Relaxed crystal structures

Li3Mo6N8 (R-3m), relaxed in PBEsol:
{"group": "R-3m", "cell": {"a": 2.864, "c": 72.924}, "sites": [["Li", "3a", 0, 0, 0], ["Li", "6c", 0, 0, 0.1446], ["Mo", "6c", 0, 0, 0.369], ["Mo", "6c", 0, 0, 0.4074], ["Mo", "6c", 0, 0, 0.4457], ["N", "6c", 0, 0, 0.6857], ["N", "6c", 0, 0, 0.7219], ["N", "6c", 0, 0, 0.7595], ["N", "6c", 0, 0, 0.7961]]}
